Relaxed structures from a DFT study of the gas-phase ligand exchange Ir(acac)(CO)2 + SiH2Cl2 → IrH(CO)2 + SiHCl2OC(CH3)(CHC(CH3)(O)); acac: acetylacetonate

They can include metastable forms and fragments. Learned potentials proposed many of the starting structures.

An intermediate (7 C, 2 Cl, 9 H, 1 Ir, 4 O and 1 Si atoms, singlet), relaxed in ωB97X-D3(BJ):
24
pbc="F F F"
Ir 0.641 0.995 -0.91
C -0.745 -3.202 -1.259
H -1.458 -3.091 -2.09
H 0.192 -3.595 -1.682
H -1.142 -3.917 -0.526
C -0.474 -1.844 -0.657
O -0.072 -0.969 -1.479
C -0.692 -1.65 0.725
H -1.029 -2.513 1.299
C -0.589 -0.437 1.414
C -0.956 -0.369 2.874
H -0.075 -0.03 3.441
H -1.741 0.39 3.012
H -1.301 -1.334 3.267
O -0.217 0.69 0.933
C -1.074 1.903 -1.485
O -2.02 2.443 -1.784
C 1.597 1.288 -2.48
O 2.214 1.453 -3.423
Cl 2.24 2.618 1.904
Si 1.617 2.91 -0.034
H 1.978 0.319 -0.333
H 2.8 3.428 -0.758
Cl 0.304 4.512 0.03
